Relaxed crystal structures

Li4CaGd2Al2N6 (C2/m), relaxed in r2SCAN:
{"group": "C2/m", "cell": {"a": 6.119, "b": 10.197, "c": 5.646, "beta": 91.98}, "sites": [["Li", "8j", 0.1594, 0.3263, 0.1148], ["Gd", "4h", 0, 0.1753, 0.5], ["Ca", "2d", 0.5, 0, 0.5], ["Al", "4i", 0.176, 0, 0.1235], ["N", "8j", 0.3136, 0.1561, 0.2503], ["N", "4i", 0.1318, 0, 0.7856]]}

Cs2NaGdH2F4 (P-3m1), relaxed in r2SCAN:
{"group": "P-3m1", "cell": {"a": 6.465, "c": 15.87}, "sites": [["Cs", "2c", 0, 0, 0.2546], ["Cs", "2d", "1/3", "2/3", 0.9131], ["Cs", "2d", "1/3", "2/3", 0.4175], ["Na", "1b", 0, 0, 0.5], ["Na", "2d", "1/3", "2/3", 0.1709], ["Gd", "1a", 0, 0, 0], ["Gd", "2d", "1/3", "2/3", 0.665], ["H", "6i", 0.1603, 0.8397, 0.0813], ["F", "6i", 0.4962, 0.5038, 0.7449], ["F", "6i", 0.1713, 0.8287, 0.5842]]}

Cs2NaGdH2F4 (P-3m1), relaxed in HSE06:
{"group": "P-3m1", "cell": {"a": 6.537, "c": 16.003}, "sites": [["Cs", "2c", 0, 0, 0.2527], ["Cs", "2d", "1/3", "2/3", 0.9152], ["Cs", "2d", "1/3", "2/3", 0.4176], ["Na", "1b", 0, 0, 0.5], ["Na", "2d", "1/3", "2/3", 0.1724], ["Gd", "1a", 0, 0, 0], ["Gd", "2d", "1/3", "2/3", 0.6654], ["H", "6i", 0.1595, 0.8405, 0.0807], ["F", "6i", 0.4946, 0.5054, 0.7447], ["F", "6i", 0.173, 0.827, 0.5853]]}

Gd2NH3 (Pn-3m), relaxed in HSE06:
{"group": "Pn-3m", "origin": 1, "cell": {"a": 5.373}, "sites": [["Gd", "4b", 0.25, 0.25, 0.25], ["N", "2a", 0, 0, 0], ["H", "6d", 0, 0.5, 0.5]]}

GdLuScH3O3 (Imm2), relaxed in HSE06:
{"group": "Imm2", "cell": {"a": 3.629, "b": 3.633, "c": 15.476}, "sites": [["Gd", "2a", 0, 0, 0], ["Lu", "2a", 0, 0, 0.6738], ["Sc", "2a", 0, 0, 0.3337], ["O", "2b", 0, 0.5, 0.09], ["O", "2b", 0, 0.5, 0.759], ["O", "2b", 0, 0.5, 0.408], ["H", "2b", 0, 0.5, 0.5886], ["H", "2b", 0, 0.5, 0.2533], ["H", "2b", 0, 0.5, 0.9158]]}

Gd3Lu5Sc2H10O10 (P-4m2), relaxed in HSE06:
{"group": "P-4m2", "cell": {"a": 3.653, "c": 25.915}, "sites": [["Gd", "1a", 0, 0, 0], ["Gd", "2e", 0, 0, 0.1978], ["Lu", "2f", 0.5, 0.5, 0.3011], ["Lu", "2e", 0, 0, 0.4004], ["Lu", "1c", 0.5, 0.5, 0.5], ["Sc", "2f", 0.5, 0.5, 0.0991], ["O", "2g", 0, 0.5, 0.0559], ["O", "2g", 0, 0.5, 0.8576], ["O", "2g", 0, 0.5, 0.2522], ["O", "2g", 0, 0.5, 0.6497], ["O", "2g", 0, 0.5, 0.4505], ["H", "2g", 0, 0.5, 0.9514], ["H", "2g", 0, 0.5, 0.149], ["H", "2g", 0, 0.5, 0.7508], ["H", "2g", 0, 0.5, 0.3513], ["H", "2g", 0, 0.5, 0.5501]]}

Gd2Lu2ScH5O5 (I-4m2), relaxed in HSE06:
{"group": "I-4m2", "cell": {"a": 3.667, "c": 26.021}, "sites": [["Gd", "4e", 0, 0, 0.4018], ["Lu", "4e", 0, 0, 0.2007], ["Sc", "2a", 0, 0, 0], ["O", "4f", 0, 0.5, 0.0434], ["O", "4f", 0, 0.5, 0.848], ["O", "2c", 0, 0.5, 0.25], ["H", "4f", 0, 0.5, 0.9507], ["H", "4f", 0, 0.5, 0.1495], ["H", "2d", 0, 0.5, 0.75]]}

Gd3Lu4ScH8O8 (P-4m2), relaxed in r2SCAN:
{"group": "P-4m2", "cell": {"a": 3.671, "c": 20.838}, "sites": [["Gd", "2f", 0.5, 0.5, 0.1226], ["Gd", "1d", 0, 0, 0.5], ["Lu", "2e", 0, 0, 0.2503], ["Lu", "2f", 0.5, 0.5, 0.3726], ["Sc", "1a", 0, 0, 0], ["O", "2g", 0, 0.5, 0.0541], ["O", "2g", 0, 0.5, 0.81], ["O", "2g", 0, 0.5, 0.3112], ["O", "2g", 0, 0.5, 0.5664], ["H", "2g", 0, 0.5, 0.9382], ["H", "2g", 0, 0.5, 0.1865], ["H", "2g", 0, 0.5, 0.6882], ["H", "2g", 0, 0.5, 0.4351]]}

Gd3Lu4ScH8O8 (P-4), relaxed in r2SCAN:
{"group": "P-4", "cell": {"a": 5.202, "c": 10.394}, "sites": [["Gd", "1c", 0.5, 0.5, 0], ["Gd", "2g", 0, 0.5, 0.2499], ["Lu", "1b", 0, 0, 0.5], ["Lu", "1d", 0.5, 0.5, 0.5], ["Lu", "2g", 0, 0.5, 0.7502], ["Sc", "1a", 0, 0, 0], ["O", "4h", 0.2357, 0.2236, 0.1184], ["O", "4h", 0.2417, 0.2539, 0.6195], ["H", "4h", 0.2584, 0.2645, 0.8688], ["H", "4h", 0.2568, 0.2519, 0.3718]]}

Gd3Lu4ScH8O8 (P1), relaxed in r2SCAN:
{"group": "P1", "cell": {"a": 10.779, "b": 5.435, "c": 5.485, "alpha": 90.22, "beta": 98.84, "gamma": 89.86}, "sites": [["Sc", "1a", 0.1623, 0.0204, 0.2125], ["Gd", "1a", 0.3554, 0.5246, 0.2813], ["Lu", "1a", 0.3493, 0.9792, 0.7813], ["Gd", "1a", 0.1461, 0.4741, 0.7114], ["Lu", "1a", 0.6516, 0.0271, 0.2132], ["Lu", "1a", 0.8473, 0.5233, 0.2822], ["Gd", "1a", 0.8551, 0.9768, 0.7834], ["Lu", "1a", 0.6525, 0.4779, 0.7146], ["H", "1a", 0.024, 0.2967, 0.3502], ["H", "1a", 0.4738, 0.8435, 0.1333], ["H", "1a", 0.4745, 0.6802, 0.6544], ["H", "1a", 0.0408, 0.1566, 0.8857], ["H", "1a", 0.535, 0.3125, 0.3762], ["H", "1a", 0.9862, 0.8101, 0.155], ["H", "1a", 0.9598, 0.6473, 0.6338], ["H", "1a", 0.5247, 0.193, 0.8666], ["O", "1a", 0.2337, 0.762, 0.4839], ["O", "1a", 0.2661, 0.2447, 0.0091], ["O", "1a", 0.265, 0.2402, 0.5001], ["O", "1a", 0.2349, 0.7577, 0.9897], ["O", "1a", 0.7293, 0.752, 0.484], ["O", "1a", 0.7644, 0.257, 0.0073], ["O", "1a", 0.7663, 0.2516, 0.5043], ["O", "1a", 0.7344, 0.7485, 0.9918]]}
